Relaxed point defects in BAs (F-43m)

Each is one defect in a periodic cell, named by the atoms that it adds and removes. Nearby atoms may have rearranged, and its site needn't be the most stable one. Unless it was free, the lattice is the bulk crystal's, which may come from another functional.

Ge in place of one As atom (As63B64Ge, charge -1), relaxed in r2SCAN:
128
Lattice="-9.5677 0 9.5677 0 9.5677 9.5677 -9.5677 9.5677 0" pbc="T T T"
B -4.782 4.783 -0.001
B -4.782 2.39 2.391
B -0.003 2.392 2.397
B -7.177 4.784 2.391
B -9.569 7.18 2.394
B -11.954 9.566 2.394
B -7.175 9.565 2.394
As -3.587 3.59 3.589
As -5.981 5.984 3.588
As -8.361 8.377 3.585
As -10.762 10.777 3.587
B -7.176 2.389 4.786
B -9.568 4.783 4.786
B -4.785 4.783 4.783
B -11.96 7.173 4.784
B -7.182 7.174 4.785
B -14.35 9.565 4.785
B -9.568 9.566 4.778
B -11.961 11.954 4.787
As -5.98 3.59 5.982
As -8.368 5.981 5.981
As -3.588 5.983 5.98
As -10.762 8.374 5.979
As -5.982 8.374 5.98
As -13.156 10.769 5.981
As -8.372 10.765 5.975
As -10.763 13.156 5.981
B -9.567 2.39 7.183
B -11.959 4.781 7.177
B -7.181 4.785 7.175
B -14.351 7.174 7.176
B -9.569 7.172 7.175
B -4.784 7.177 7.177
B -16.742 9.565 7.182
B -11.961 9.565 7.174
B -7.178 9.568 7.175
B -14.35 11.954 7.175
B -9.566 11.956 7.175
B -4.783 11.958 7.174
B -11.958 14.351 7.177
B -7.175 14.351 7.174
As -8.36 3.585 8.377
As -10.761 5.977 8.375
As -5.981 5.982 8.373
As -13.157 8.374 8.374
As -8.372 8.372 8.372
As -3.587 8.376 8.374
As -15.55 10.776 8.375
As -10.765 10.765 8.372
As -5.98 10.765 8.372
As -13.155 13.156 8.373
As -8.372 13.157 8.372
As -10.762 15.55 8.374
B -11.952 2.391 9.568
B -7.171 2.394 9.564
B -9.567 4.775 9.569
B -16.742 7.18 9.567
B -11.961 7.172 9.567
B -7.178 7.174 9.57
B -14.357 9.566 9.567
B -9.568 9.566 9.567
B -4.783 9.569 9.57
B -0.003 9.562 9.566
B -11.96 11.956 9.569
B -7.175 11.959 9.568
B -14.349 14.353 9.572
B -9.565 14.351 9.57
B -11.961 16.741 9.574
As -10.76 3.585 10.778
As -13.156 5.982 10.769
As -8.372 5.975 10.765
As -15.552 8.378 10.775
As -10.765 8.372 10.764
As -5.98 8.373 10.764
Ge -17.941 10.767 10.763
As -13.161 10.764 10.764
As -8.372 10.765 10.764
As -3.582 10.765 10.766
As -15.55 13.154 10.752
As -10.764 13.157 10.764
As -5.979 13.158 10.766
As -13.156 15.549 10.761
As -8.372 15.556 10.765
As -10.762 17.943 10.755
B -11.961 4.785 11.954
B -14.351 7.175 11.953
B -9.566 7.174 11.958
B -11.96 9.568 11.958
B -7.175 9.567 11.96
B -14.358 11.958 11.959
B -9.567 11.959 11.96
B -16.743 14.343 11.959
B -11.961 14.35 11.96
B -14.351 16.74 11.96
As -10.763 5.981 13.155
As -13.157 8.374 13.155
As -8.372 8.373 13.156
As -15.552 10.753 13.151
As -10.764 10.765 13.157
As -5.979 10.766 13.157
As -17.952 13.154 13.152
As -13.158 13.154 13.154
As -8.37 13.157 13.157
As -15.55 15.546 13.154
As -10.763 15.549 13.155
As -13.155 17.941 13.155
B -16.744 11.958 14.344
B -11.958 7.177 14.351
B -14.351 9.573 14.352
B -9.565 9.568 14.352
B -11.961 11.958 14.353
B -14.352 14.349 14.351
B -19.13 14.352 14.353
B -16.743 16.74 14.352
As -10.762 8.375 15.55
As -13.156 10.76 15.549
As -15.55 13.154 15.545
As -17.943 15.549 15.548
As -13.156 15.547 15.549
As -15.549 17.941 15.549
As -8.371 10.765 15.554
As -10.762 13.154 15.55
B -11.96 9.573 16.743
B -19.129 16.742 16.743
As -10.759 10.754 17.945
As -13.154 13.154 17.942
As -15.549 15.55 17.941
As -17.95 17.944 17.943

Ge in place of one As atom (As63B64Ge, charge +1), relaxed in r2SCAN:
128
Lattice="-9.5677 0 9.5677 0 9.5677 9.5677 -9.5677 9.5677 0" pbc="T T T"
B -2.386 0.005 2.387
B -4.782 2.395 2.388
B -7.175 4.787 2.389
B -9.565 7.184 2.389
As -3.587 3.583 3.584
As -5.979 5.975 3.586
As -8.36 8.366 3.584
As -10.755 10.761 3.578
B -4.784 0.005 4.782
B -7.177 2.394 4.782
B -2.391 2.398 4.781
B -9.567 4.788 4.782
B -4.785 4.787 4.782
B -11.958 7.181 4.781
B -7.178 7.178 4.783
B -9.564 9.572 4.775
As -5.983 3.581 5.979
As -8.372 5.978 5.978
As -3.588 5.973 5.976
As -10.761 8.368 5.974
As -5.979 8.367 5.977
As -13.154 10.756 5.978
As -8.371 10.758 5.973
As -10.763 13.15 5.977
B -7.178 0.004 7.179
B -9.568 2.396 7.178
B -4.784 2.396 7.174
B -11.96 4.788 7.174
B -7.18 4.794 7.17
B -2.392 4.788 7.175
B -14.351 7.18 7.174
B -9.569 7.18 7.174
B -4.782 7.181 7.175
B -11.959 9.57 7.174
B -7.175 9.571 7.172
B -9.567 11.961 7.172
As -8.365 3.581 8.374
As -10.764 5.976 8.371
As -5.982 5.975 8.37
As -13.158 8.368 8.371
As -8.373 8.369 8.368
As -3.586 8.369 8.369
As -15.556 10.76 8.379
As -10.763 10.759 8.369
As -5.979 10.759 8.368
As -13.158 13.149 8.372
As -8.371 13.15 8.368
As -10.763 15.542 8.369
B -11.954 2.397 9.566
B -7.172 2.416 9.561
B -14.351 4.789 9.565
B -9.569 4.788 9.565
B -4.781 4.794 9.569
B -16.743 7.184 9.567
B -11.961 7.181 9.566
B -7.177 7.182 9.566
B -2.392 7.177 9.57
B -14.357 9.571 9.568
B -9.568 9.571 9.567
B -4.783 9.572 9.566
B -11.96 11.96 9.567
B -7.173 11.963 9.565
B -9.566 14.353 9.565
As -10.761 3.582 10.77
As -13.155 5.977 10.762
As -8.373 5.974 10.761
As -15.549 8.366 10.773
As -10.766 8.368 10.763
As -5.98 8.369 10.761
Ge -17.939 10.747 10.763
As -13.16 10.758 10.762
As -8.371 10.761 10.761
As -3.584 10.76 10.76
As -15.552 13.147 10.755
As -10.763 13.15 10.761
As -5.978 13.152 10.761
As -13.156 15.544 10.764
As -8.371 15.543 10.76
As -10.761 17.933 10.753
B -9.571 2.417 11.961
B -11.963 4.794 11.954
B -7.177 4.788 11.957
B -14.35 7.177 11.955
B -9.568 7.18 11.958
B -4.783 7.181 11.959
B -16.739 9.571 11.961
B -11.962 9.571 11.959
B -7.175 9.572 11.958
B -14.356 11.962 11.957
B -9.567 11.962 11.959
B -11.958 14.354 11.959
As -10.765 5.975 13.154
As -13.158 8.368 13.154
As -8.373 8.369 13.153
As -15.551 10.749 13.15
As -10.765 10.759 13.153
As -5.98 10.762 13.152
As -17.948 13.148 13.151
As -13.159 13.149 13.152
As -8.371 13.152 13.153
As -15.549 15.542 13.152
As -10.762 15.544 13.152
As -13.153 17.937 13.152
B -16.744 11.962 14.344
B -14.352 14.354 14.349
B -9.565 4.794 14.353
B -11.96 7.183 14.35
B -7.175 7.18 14.35
B -14.35 9.579 14.352
B -9.567 9.572 14.35
B -11.96 11.964 14.35
As -10.763 8.369 15.547
As -13.156 10.76 15.545
As -8.373 10.759 15.549
As -15.55 13.148 15.542
As -10.763 13.151 15.547
As -17.938 15.542 15.545
As -13.156 15.542 15.543
As -15.548 17.936 15.547
B -9.563 7.178 16.739
B -11.961 9.58 16.739
B -14.35 11.965 16.742
B -16.741 14.355 16.742
As -10.761 10.75 17.941
As -13.153 13.151 17.939
As -15.548 15.545 17.938
As -17.949 17.933 17.94
B -9.571 9.571 19.129
